Relaxed structures from a DFT study of interstitial H in ZnTe (F-43m)

They can include metastable forms and reference structures, such as a clean host or a free molecule. Learned potentials proposed many of the starting structures, and made any amorphous part.

The perfect supercell (128 Te and 128 Zn atoms), relaxed in r2SCAN:
256
Lattice="-12.2279 12.2279 12.2279 12.2279 -12.2279 12.2279 12.2279 12.2279 -12.2279" pbc="T T T"
Zn 12.227 9.171 -9.171
Zn 9.17 12.228 -9.171
Te 7.642 7.642 -7.642
Te 13.756 7.642 -7.642
Te 10.699 10.7 -7.642
Te 7.642 13.756 -7.642
Zn 6.113 6.114 -6.114
Zn 12.227 6.114 -6.114
Zn 9.17 9.171 -6.114
Zn 6.113 12.228 -6.114
Te 7.642 4.585 -4.585
Te 13.756 4.585 -4.585
Te 4.585 7.642 -4.585
Te 10.699 7.642 -4.585
Te 7.642 10.699 -4.585
Te 4.585 13.756 -4.585
Zn 6.113 3.057 -3.057
Zn 12.227 3.057 -3.057
Zn 18.341 3.057 -3.057
Zn 3.056 6.114 -3.057
Zn 9.17 6.114 -3.057
Zn 15.284 6.114 -3.057
Zn 6.113 9.171 -3.057
Zn 12.227 9.171 -3.057
Zn 3.056 12.228 -3.057
Zn 9.17 12.228 -3.057
Zn 6.113 15.285 -3.057
Zn 3.056 18.342 -3.057
Te 1.528 1.528 -1.528
Te 7.642 1.528 -1.528
Te 13.756 1.528 -1.528
Te 19.87 1.528 -1.528
Te 4.585 4.585 -1.528
Te 10.699 4.585 -1.528
Te 16.813 4.585 -1.528
Te 1.528 7.642 -1.528
Te 7.642 7.642 -1.528
Te 13.756 7.642 -1.528
Te 4.585 10.699 -1.528
Te 10.699 10.699 -1.528
Te 1.528 13.756 -1.528
Te 7.642 13.756 -1.528
Te 4.585 16.813 -1.528
Te 1.528 19.87 -1.528
Zn -0.001 0 0
Zn 6.113 0 0
Zn 12.227 0 0
Zn 18.341 0 0
Zn 3.056 3.057 0
Zn 9.17 3.057 0
Zn 15.284 3.057 0
Zn -0.001 6.114 0
Zn 6.113 6.114 0
Zn 12.227 6.114 0
Zn 3.056 9.171 0
Zn 9.17 9.171 0
Zn -0.001 12.228 0
Zn 6.113 12.228 0
Zn 3.056 15.285 0
Zn -0.001 18.342 0
Te 1.528 -1.528 1.529
Te 7.642 -1.528 1.529
Te 13.756 -1.528 1.529
Te 19.87 -1.528 1.529
Te -1.529 1.528 1.529
Te 4.585 1.528 1.529
Te 10.699 1.528 1.529
Te 16.813 1.528 1.529
Te 1.528 4.585 1.529
Te 7.642 4.585 1.529
Te 13.756 4.585 1.529
Te -1.529 7.642 1.529
Te 4.585 7.642 1.529
Te 10.699 7.642 1.529
Te 1.528 10.699 1.529
Te 7.642 10.699 1.529
Te -1.529 13.756 1.529
Te 4.585 13.756 1.529
Te 1.528 16.813 1.529
Te -1.529 19.87 1.529
Zn 6.113 -3.057 3.057
Zn 12.227 -3.057 3.057
Zn 18.341 -3.057 3.057
Zn 3.056 0 3.057
Zn 9.17 0 3.057
Zn 15.284 0 3.057
Zn -0.001 3.057 3.057
Zn 6.113 3.057 3.057
Zn 12.227 3.057 3.057
Zn 18.341 3.057 3.057
Zn -3.058 6.114 3.057
Zn 3.056 6.114 3.057
Zn 9.17 6.114 3.057
Zn 15.284 6.114 3.057
Zn -0.001 9.171 3.057
Zn 6.113 9.171 3.057
Zn 12.227 9.171 3.057
Zn -3.058 12.228 3.057
Zn 3.056 12.228 3.057
Zn 9.17 12.228 3.057
Zn -0.001 15.285 3.057
Zn 6.113 15.285 3.057
Zn -3.058 18.342 3.057
Zn 3.056 18.342 3.057
Te 7.642 -4.585 4.586
Te 13.756 -4.585 4.586
Te 4.585 -1.528 4.586
Te 10.699 -1.528 4.586
Te 16.813 -1.528 4.586
Te 1.528 1.529 4.586
Te 7.642 1.529 4.586
Te 13.756 1.529 4.586
Te -1.529 4.586 4.586
Te 4.585 4.585 4.586
Te 10.699 4.585 4.586
Te 16.813 4.585 4.586
Te -4.586 7.642 4.586
Te 1.528 7.642 4.586
Te 7.642 7.642 4.586
Te 13.756 7.642 4.586
Te -1.529 10.699 4.586
Te 4.585 10.699 4.586
Te 10.699 10.699 4.586
Te -4.586 13.756 4.586
Te 1.528 13.756 4.586
Te 7.642 13.756 4.586
Te -1.529 16.813 4.586
Te 4.585 16.813 4.586
Zn 6.113 -6.114 6.114
Zn 12.227 -6.114 6.114
Zn 3.056 -3.057 6.114
Zn 9.17 -3.057 6.114
Zn 15.284 -3.057 6.114
Zn -0.001 0 6.114
Zn 6.113 0 6.114
Zn 12.227 0 6.114
Zn -3.058 3.057 6.114
Zn 3.056 3.057 6.114
Zn 9.17 3.057 6.114
Zn 15.284 3.057 6.114
Zn -6.115 6.114 6.114
Zn -0.001 6.114 6.114
Zn 6.113 6.114 6.114
Zn 12.227 6.114 6.114
Zn -3.058 9.171 6.114
Zn 3.056 9.171 6.114
Zn 9.17 9.171 6.114
Zn -6.115 12.228 6.114
Zn -0.001 12.228 6.114
Zn 6.113 12.228 6.114
Zn -3.058 15.285 6.114
Zn 3.056 15.285 6.114
Te 7.642 -7.643 7.643
Te 13.756 -7.642 7.643
Te 4.585 -4.585 7.643
Te 10.699 -4.585 7.643
Te 1.528 -1.528 7.643
Te 7.642 -1.528 7.643
Te 13.756 -1.528 7.643
Te -1.529 1.529 7.643
Te 4.585 1.529 7.643
Te 10.699 1.529 7.643
Te -4.586 4.586 7.643
Te 1.528 4.586 7.643
Te 7.642 4.586 7.643
Te 13.756 4.585 7.643
Te -7.643 7.642 7.643
Te -1.529 7.642 7.643
Te 4.585 7.642 7.643
Te 10.699 7.642 7.643
Te -4.586 10.699 7.643
Te 1.528 10.699 7.643
Te 7.642 10.699 7.643
Te -7.643 13.756 7.643
Te -1.529 13.756 7.643
Te 4.585 13.756 7.643
Zn 12.227 -9.171 9.171
Zn 9.17 -6.114 9.171
Zn 6.113 -3.057 9.171
Zn 12.227 -3.057 9.171
Zn 3.056 0 9.171
Zn 9.17 0 9.171
Zn -0.001 3.057 9.171
Zn 6.113 3.057 9.171
Zn 12.227 3.057 9.171
Zn -3.058 6.114 9.171
Zn 3.056 6.114 9.171
Zn 9.17 6.114 9.171
Zn -6.115 9.171 9.171
Zn -0.001 9.171 9.171
Zn 6.113 9.171 9.171
Zn 12.227 9.171 9.171
Zn -9.172 12.228 9.171
Zn -3.058 12.228 9.171
Zn 3.056 12.228 9.171
Zn 9.17 12.228 9.171
Te 10.699 -7.642 10.7
Te 7.642 -4.586 10.7
Te 4.585 -1.528 10.7
Te 10.699 -1.528 10.7
Te 1.528 1.529 10.7
Te 7.642 1.529 10.7
Te -1.529 4.586 10.7
Te 4.585 4.586 10.7
Te 10.699 4.585 10.7
Te -4.586 7.642 10.7
Te 1.528 7.643 10.7
Te 7.642 7.642 10.7
Te -7.643 10.699 10.7
Te -1.529 10.699 10.7
Te 4.585 10.699 10.7
Te 10.699 10.699 10.7
Zn 9.17 -9.171 12.228
Zn 6.113 -6.114 12.228
Zn 3.056 -3.057 12.228
Zn 9.17 -3.057 12.228
Zn -0.001 0 12.228
Zn 6.113 0 12.228
Zn -3.058 3.057 12.228
Zn 3.056 3.057 12.228
Zn 9.17 3.057 12.228
Zn -6.115 6.114 12.228
Zn -0.001 6.114 12.228
Zn 6.113 6.114 12.228
Zn -9.172 9.171 12.228
Zn -3.058 9.171 12.228
Zn 3.056 9.171 12.228
Zn 9.17 9.171 12.228
Te 7.642 -7.643 13.757
Te 4.585 -4.586 13.757
Te 1.528 -1.529 13.757
Te 7.642 -1.529 13.757
Te -1.529 1.529 13.757
Te 4.585 1.529 13.757
Te -4.586 4.585 13.757
Te 1.528 4.586 13.757
Te 7.642 4.585 13.757
Te -7.643 7.642 13.757
Te -1.529 7.643 13.757
Te 4.585 7.643 13.757
Zn 6.113 -3.057 15.285
Zn 3.056 0 15.285
Zn -0.001 3.057 15.285
Zn 6.113 3.057 15.285
Zn -3.058 6.114 15.285
Zn 3.056 6.114 15.285
Te 4.585 -1.529 16.814
Te 1.528 1.528 16.814
Te -1.529 4.585 16.814
Te 4.585 4.585 16.814
Zn 3.056 -3.057 18.342
Zn -0.001 0 18.342
Zn -3.058 3.057 18.342
Zn 3.056 3.057 18.342
Te 1.528 -1.529 19.871
Te -1.529 1.528 19.871

A periodic cell (1 H, 128 Te and 128 Zn atoms, charge +1), relaxed in r2SCAN:
257
Lattice="-12.2279 12.2279 12.2279 12.2279 -12.2279 12.2279 12.2279 12.2279 -12.2279" pbc="T T T"
Zn 12.142 9.059 -9.059
Te 7.638 7.641 -7.64
Te 13.772 7.604 -7.604
Te 10.689 10.706 -7.63
Te 7.64 13.758 -7.64
Zn 6.109 6.11 -6.11
Zn 12.213 6.083 -6.083
Zn 9.155 9.162 -6.1
Zn 6.109 12.225 -6.111
Te 7.64 4.584 -4.584
Te 13.758 4.573 -4.572
Te 4.585 7.644 -4.585
Te 10.696 7.64 -4.581
Te 7.639 10.701 -4.582
Te 4.584 13.756 -4.586
Zn 6.117 3.055 -3.055
Zn 18.331 3.064 -3.064
Zn 3.057 6.122 -3.056
Zn 9.166 6.111 -3.051
Zn 15.281 6.112 -3.051
Zn 6.111 9.17 -3.053
Zn 3.057 12.227 -3.057
Zn 9.17 12.225 -3.053
Zn 6.117 15.279 -3.061
Zn 12.223 3.048 -3.048
Zn 12.223 9.167 -3.049
Te 7.645 1.528 -1.528
Te 13.755 1.525 -1.525
Te 19.862 1.532 -1.532
Te 4.587 4.588 -1.53
Te 10.698 4.585 -1.527
Te 16.81 4.585 -1.526
Te 1.529 7.647 -1.53
Te 7.641 7.643 -1.528
Te 13.755 7.642 -1.526
Te 4.584 10.7 -1.528
Te 10.698 10.699 -1.527
Te 1.528 13.755 -1.529
Te 7.643 13.755 -1.529
Te 4.587 16.809 -1.531
Zn 6.135 -0.003 0.003
Zn 12.227 -0.002 0.002
Zn 18.323 0.007 -0.007
Zn 3.064 3.095 0.026
Zn 9.174 3.058 0.003
Zn 15.279 3.058 0
Zn 6.116 6.119 0.003
Zn 12.226 6.113 0.001
Zn 3.057 9.175 0.001
Zn 9.17 9.171 0.001
Zn 0.001 12.228 0.002
Zn 6.114 12.227 -0.001
Zn 3.061 15.277 -0.004
Zn 0.002 18.321 0.003
H 0.782 -0.782 0.783
Te 7.651 -1.53 1.53
Te 13.755 -1.528 1.528
Te 19.846 -1.529 1.529
Te 4.598 1.538 1.522
Te 10.7 1.529 1.529
Te 16.808 1.53 1.53
Te 1.528 4.61 1.529
Te 7.645 4.589 1.528
Te 13.754 4.585 1.528
Te -1.531 7.647 1.53
Te 4.587 7.647 1.528
Te 10.699 7.643 1.528
Te 1.528 10.7 1.528
Te 7.642 10.7 1.527
Te -1.53 13.755 1.529
Te 4.585 13.754 1.528
Te 1.529 16.805 1.53
Te 1.754 -1.755 1.755
Zn 6.143 -3.061 3.061
Zn 12.227 -3.054 3.054
Zn 18.324 -3.067 3.067
Zn 9.178 0.004 3.061
Zn 15.28 -0.001 3.058
Zn 21.36 -0.025 3.065
Zn 0.025 3.095 3.065
Zn 6.128 3.072 3.066
Zn 12.229 3.057 3.058
Zn 18.333 3.056 3.058
Zn -3.057 6.122 3.058
Zn 3.067 6.131 3.067
Zn 9.174 6.117 3.058
Zn 15.284 6.111 3.054
Zn 0.001 9.175 3.058
Zn 6.116 9.175 3.057
Zn 12.229 9.17 3.053
Zn -3.058 12.227 3.058
Zn 3.054 12.228 3.054
Zn 9.169 12.228 3.052
Zn -0.005 15.277 3.061
Zn 6.116 15.279 3.054
Zn 3.061 18.312 3.061
Zn 3.168 0.085 3.169
Te 7.652 -4.592 4.592
Te 13.757 -4.58 4.58
Te 4.623 -1.545 4.624
Te 10.701 -1.528 4.586
Te 16.809 -1.528 4.588
Te 1.521 1.538 4.598
Te 7.647 1.532 4.588
Te 13.755 1.528 4.585
Te -1.53 4.588 4.588
Te 4.587 4.589 4.588
Te 10.7 4.586 4.585
Te 16.811 4.585 4.586
Te -4.586 7.644 4.586
Te 1.527 7.646 4.588
Te 7.642 7.642 4.584
Te 13.755 7.64 4.582
Te -1.529 10.7 4.585
Te 4.579 10.698 4.58
Te 10.697 10.698 4.581
Te -4.587 13.756 4.585
Te 1.527 13.754 4.586
Te 7.642 13.754 4.583
Te -1.532 16.809 4.588
Te 4.591 16.803 4.592
Zn 6.114 -6.115 6.115
Zn 12.222 -6.1 6.101
Zn 3.061 -3.061 6.144
Zn 9.177 -3.053 6.116
Zn 15.281 -3.057 6.117
Zn 0.002 -0.003 6.136
Zn 6.144 0.014 6.145
Zn 12.229 0.001 6.115
Zn -3.056 3.055 6.118
Zn 3.066 3.072 6.128
Zn 9.176 3.061 6.118
Zn 15.285 3.053 6.111
Zn -6.11 6.11 6.11
Zn 0.003 6.119 6.117
Zn 6.118 6.118 6.118
Zn 12.231 6.111 6.11
Zn -3.054 9.17 6.111
Zn 3.056 9.174 6.117
Zn 9.171 9.17 6.106
Zn -6.112 12.225 6.11
Zn -0.002 12.227 6.115
Zn 6.1 12.233 6.101
Zn -3.062 15.279 6.118
Zn 3.053 15.279 6.116
Te 7.642 -7.642 7.642
Te 13.764 -7.623 7.623
Te 10.701 -4.583 7.643
Te 13.756 -1.527 7.643
Te -1.529 1.528 7.646
Te 4.587 1.532 7.647
Te 10.7 1.529 7.644
Te -4.584 4.584 7.641
Te 1.527 4.589 7.646
Te 7.644 4.587 7.644
Te 13.755 4.582 7.639
Te -7.641 7.64 7.639
Te -1.528 7.643 7.642
Te 4.583 7.642 7.643
Te 10.698 7.64 7.64
Te -4.582 10.7 7.639
Te 1.526 10.7 7.643
Te 7.622 10.692 7.623
Te -7.641 13.758 7.64
Te -1.53 13.755 7.644
Te 4.582 13.754 7.643
Te 4.591 -4.592 7.653
Te 1.529 -1.53 7.651
Te 7.655 -1.531 7.656
Zn 12.215 -9.124 9.125
Zn 12.253 9.163 9.133
Zn 9.124 12.241 9.125
Zn 9.164 -6.104 9.164
Zn 6.116 -3.053 9.177
Zn 12.228 -3.052 9.17
Zn 3.061 0.004 9.179
Zn 9.179 0.004 9.18
Zn 0.002 3.058 9.175
Zn 6.117 3.061 9.177
Zn 12.23 3.053 9.171
Zn -3.052 6.11 9.167
Zn 3.057 6.117 9.175
Zn 9.172 6.111 9.173
Zn 15.293 6.1 9.156
Zn -6.1 9.162 9.156
Zn 0.001 9.171 9.171
Zn 6.105 9.17 9.172
Zn -3.054 12.225 9.171
Zn 3.051 12.228 9.17
Te 13.789 -10.651 10.652
Te 10.695 -7.634 10.696
Te 7.642 -4.583 10.702
Te 4.586 -1.528 10.702
Te 10.703 -1.528 10.703
Te 1.529 1.529 10.701
Te 7.643 1.529 10.701
Te -1.528 4.585 10.699
Te 4.584 4.586 10.7
Te 10.699 4.582 10.7
Te -4.581 7.64 10.697
Te 1.527 7.643 10.7
Te 7.639 7.64 10.698
Te 13.749 7.63 10.69
Te -7.63 10.706 10.69
Te -1.528 10.699 10.699
Te 4.58 10.698 10.698
Te 10.651 10.667 10.652
Zn 11.849 -11.849 11.849
Zn -9.06 9.06 12.143
Zn 9.124 -9.124 12.215
Zn 6.1 -6.101 12.223
Zn 12.22 -6.095 12.221
Zn 3.054 -3.054 12.228
Zn 9.169 -3.052 12.228
Zn 0.001 -0.002 12.228
Zn 6.114 0.002 12.229
Zn -3.049 3.048 12.224
Zn 3.057 3.057 12.229
Zn 9.17 3.053 12.231
Zn -6.084 6.083 12.214
Zn 0.001 6.113 12.227
Zn 6.109 6.111 12.231
Zn -3.05 9.167 12.224
Zn 3.052 9.17 12.229
Zn 9.132 9.163 12.254
Te 10.651 -10.651 13.789
Te 7.622 -7.623 13.764
Te 4.579 -4.58 13.758
Te 1.528 -1.528 13.756
Te 7.642 -1.527 13.756
Te -1.525 1.525 13.756
Te 4.584 1.528 13.756
Te -4.573 4.573 13.759
Te 1.528 4.586 13.755
Te 7.639 4.582 13.756
Te -7.605 7.604 13.773
Te -1.527 7.642 13.756
Te 4.581 7.64 13.756
Te 10.689 7.63 13.75
Zn 6.116 -3.057 15.282
Zn 3.057 -0.001 15.281
Zn 0 3.058 15.28
Zn 6.111 3.053 15.286
Zn -3.051 6.112 15.282
Zn 3.053 6.112 15.285
Zn 9.155 6.1 15.294
Te 4.588 -1.528 16.81
Te 1.529 1.53 16.809
Te -1.527 4.585 16.811
Te 4.585 4.585 16.812
Zn 3.067 -3.067 18.325
Zn -0.008 0.007 18.323
Zn -3.064 3.064 18.332
Zn 3.057 3.056 18.334
Te 1.528 -1.529 19.846
Te -1.533 1.532 19.863
Zn 3.064 -0.026 21.361

A periodic cell (1 H, 128 Te and 128 Zn atoms, charge -1), relaxed in r2SCAN:
257
Lattice="-12.2279 12.2279 12.2279 12.2279 -12.2279 12.2279 12.2279 12.2279 -12.2279" pbc="T T T"
Zn 12.236 9.165 -9.162
Zn 9.172 12.226 -9.166
Te 10.703 10.699 -7.641
Te 7.645 13.755 -7.639
Zn 12.236 6.12 -6.112
Zn 9.171 9.166 -6.121
Zn 15.279 9.167 -6.109
Zn 6.113 12.228 -6.112
Zn 9.168 15.283 -6.099
Te 7.644 4.587 -4.587
Te 13.76 4.588 -4.589
Te 10.699 7.644 -4.586
Te 16.814 7.636 -4.594
Te 7.642 10.689 -4.596
Zn 6.118 3.06 -3.055
Zn 12.235 3.064 -3.064
Zn 9.173 6.117 -3.057
Zn 15.282 6.12 -3.066
Zn 6.113 9.15 -3.078
Zn 12.224 9.177 -3.053
Zn 9.187 12.224 -3.081
Zn 6.103 15.307 -3.082
Zn 3.06 18.344 -3.053
Te 4.547 10.64 -1.566
Te 7.58 13.702 -1.608
Te 1.533 1.53 -1.522
Te 7.644 1.53 -1.527
Te 13.756 1.532 -1.53
Te 4.585 4.587 -1.527
Te 10.701 4.586 -1.53
Te 16.814 4.587 -1.535
Te 7.644 7.644 -1.529
Te 13.757 7.644 -1.529
Te 10.696 10.701 -1.525
Te 4.585 16.823 -1.528
Te 1.529 19.873 -1.523
Zn 6.057 12.187 -0.056
Zn -0.006 0.006 0.003
Zn 6.115 -0.001 0.002
Zn 12.227 0.003 -0.005
Zn 3.058 3.06 0.005
Zn 9.171 3.061 0
Zn 15.287 3.061 -0.006
Zn 21.393 3.054 -0.002
Zn 6.113 6.12 0
Zn 12.228 6.117 -0.002
Zn 18.343 6.11 -0.005
Zn 3.035 9.15 0
Zn 9.157 9.183 0.014
Zn 0.001 12.228 0
Zn 3.03 15.307 -0.01
Zn 0.007 18.341 0.011
Zn 8.654 14.805 0.517
Te 1.519 -1.517 1.533
Te 7.642 -1.527 1.529
Te 13.765 -1.517 1.524
Te 19.87 -1.526 1.529
Te -1.533 1.533 1.531
Te 4.586 1.53 1.531
Te 10.697 1.53 1.527
Te 16.817 1.533 1.526
Te 1.525 4.587 1.531
Te 7.642 4.59 1.529
Te 13.758 4.587 1.527
Te 4.584 7.644 1.531
Te 10.7 7.644 1.527
Te 1.517 10.688 1.529
Te 7.642 10.719 1.529
Te 4.505 13.702 1.467
Te -1.526 13.755 1.532
H 7.641 13.866 1.53
Te 1.535 16.831 1.543
Te -1.528 19.873 1.531
Te 4.553 19.889 1.544
Zn 6.628 14.807 2.542
Zn 12.235 -3.046 3.046
Zn 6.126 9.184 3.044
Zn 18.34 -3.057 3.055
Zn 3.057 0.003 3.063
Zn 9.168 -0.001 3.055
Zn 15.289 0.006 3.054
Zn -0.004 3.061 3.063
Zn 6.113 3.061 3.058
Zn 12.225 3.06 3.052
Zn 18.347 3.054 3.06
Zn -3.059 6.11 3.063
Zn 3.056 6.117 3.06
Zn 9.171 6.12 3.058
Zn 15.297 6.104 3.058
Zn -0.008 9.166 3.058
Zn 12.248 9.15 3.058
Zn -3.053 12.226 3.059
Zn 3.032 12.224 3.074
Zn 9.226 12.187 3.113
Zn 0.014 15.284 3.055
Zn -3.052 18.338 3.056
Zn 3.118 18.288 3.133
Te 4.68 16.709 4.491
Te 7.626 -4.567 4.617
Te 13.754 -4.583 4.581
Te 4.582 -1.526 4.589
Te 10.696 -1.529 4.583
Te 16.812 -1.528 4.584
Te 1.527 1.532 4.587
Te 7.64 1.53 4.584
Te 13.751 1.53 4.58
Te -1.53 4.587 4.592
Te 4.583 4.586 4.588
Te 10.698 4.587 4.585
Te 16.821 4.581 4.591
Te -4.584 7.646 4.587
Te 1.527 7.645 4.586
Te 7.64 7.644 4.587
Te 13.772 7.627 4.59
Te 10.736 10.64 4.624
Te -1.528 10.699 4.59
Te 4.588 10.701 4.583
Te -4.584 13.761 4.582
Te 1.534 13.772 4.601
Te -1.523 16.815 4.585
Te 1.537 19.864 4.584
Te 7.703 13.702 4.666
Zn 12.224 -6.112 6.111
Zn 15.281 -3.059 6.109
Zn 9.159 -3.046 6.122
Zn -0.005 0.009 6.122
Zn 6.108 0.003 6.114
Zn 12.22 0 6.107
Zn 3.049 3.064 6.122
Zn 9.165 3.06 6.112
Zn 15.279 3.055 6.109
Zn -6.103 6.113 6.122
Zn 0.001 6.12 6.123
Zn 6.111 6.117 6.115
Zn 12.23 6.111 6.117
Zn -3.049 9.165 6.123
Zn 3.06 9.177 6.111
Zn 9.171 9.15 6.135
Zn -6.112 12.234 6.109
Zn 0.007 12.237 6.111
Zn 6.097 12.224 6.139
Zn -3.052 15.289 6.111
Zn 3.107 15.366 6.064
Zn 6.038 18.288 6.053
Te 7.627 -7.625 7.636
Te 13.754 -7.643 7.641
Te 10.694 -4.583 7.641
Te 16.809 -4.601 7.627
Te 1.526 -1.525 7.644
Te 13.746 -1.531 7.633
Te -1.514 1.544 7.649
Te 4.583 1.532 7.643
Te 10.693 1.53 7.638
Te 16.801 1.528 7.634
Te -4.571 4.603 7.65
Te 1.524 4.588 7.647
Te 7.64 4.587 7.645
Te 13.757 4.585 7.644
Te -7.638 7.645 7.644
Te 4.584 7.645 7.643
Te -4.582 10.711 7.634
Te 1.53 10.703 7.641
Te -7.637 13.758 7.648
Te -1.528 13.76 7.642
Te 4.569 13.772 7.637
Te 7.637 -1.517 7.652
Te -1.531 7.636 7.652
Te 10.703 7.627 7.659
Te 7.641 10.688 7.654
Zn 12.233 -9.173 9.177
Zn 9.159 -6.115 9.164
Zn 15.282 -6.117 9.169
Zn 6.105 -3.063 9.162
Zn 12.222 -3.059 9.168
Zn 3.049 0.009 9.175
Zn 9.167 0.006 9.176
Zn 15.277 -0.007 9.164
Zn -0.051 3.139 9.222
Zn 6.107 3.061 9.174
Zn 12.222 3.055 9.166
Zn -2.981 6.06 9.232
Zn 3.048 6.12 9.169
Zn 9.171 6.104 9.184
Zn -6.103 9.182 9.163
Zn 0.004 9.167 9.166
Zn 6.113 9.166 9.179
Zn 12.231 9.169 9.177
Zn -9.164 12.228 9.179
Zn -3.052 12.231 9.171
Zn 3.06 12.237 9.164
Zn 9.171 12.228 9.17
Zn 6.116 15.284 9.157
Te 10.69 -7.647 10.695
Te 7.64 -4.582 10.699
Te 13.739 -4.601 10.696
Te 4.583 -1.529 10.696
Te 10.697 -1.528 10.699
Te 1.522 1.544 10.684
Te 7.639 1.533 10.704
Te 13.747 1.528 10.688
Te 4.578 4.587 10.701
Te 10.704 4.581 10.708
Te 1.519 7.636 10.701
Te 7.642 7.638 10.707
Te -4.57 7.661 10.668
Te -7.64 10.699 10.703
Te -1.526 10.702 10.696
Te 4.581 10.699 10.698
Te 10.699 10.7 10.702
Te 7.639 13.755 10.696
Te -1.625 4.48 10.795
Zn 12.215 -6.124 12.228
Zn 3.064 -3.062 12.228
Zn 9.168 -3.057 12.228
Zn 0.024 -0.004 12.212
Zn 6.109 -0.002 12.226
Zn 3.041 3.056 12.23
Zn 9.173 3.054 12.234
Zn -0.062 6.06 12.152
Zn 6.108 6.11 12.23
Zn -6.148 6.196 12.194
Zn -9.179 9.182 12.24
Zn -3.058 9.167 12.228
Zn 3.047 9.165 12.22
Zn 9.171 9.171 12.231
Zn 6.111 12.226 12.224
Te 1.521 4.603 13.742
Te -1.497 7.661 13.741
Te 7.642 -7.643 13.757
Te 4.592 -4.59 13.757
Te 10.692 -4.59 13.757
Te 1.539 -1.539 13.756
Te 7.642 -1.526 13.757
Te -1.449 1.474 13.818
Te 4.581 1.527 13.754
Te 7.642 4.585 13.757
Te -4.586 4.797 13.756
Te 4.584 7.646 13.755
Zn 6.116 -3.057 15.286
Zn 3.055 0 15.286
Zn 0.025 3.079 15.295
Zn 6.111 3.054 15.28
Zn 3.048 6.113 15.274
Zn -3.024 6.196 15.319
Zn -6.114 9.168 15.285
Te 4.587 -1.528 16.814
Te 1.536 1.528 16.825
Te -1.53 4.595 16.813
Te 4.58 4.581 16.805
Te 7.641 7.638 16.807
Zn 3.062 -3.059 18.346
Zn 0.007 -0.007 18.35
Zn 3.062 3.055 18.348
Zn 6.113 6.104 18.33
Zn -3.048 3.079 18.368
Te 1.537 -1.531 19.88
Te -1.517 1.528 19.879
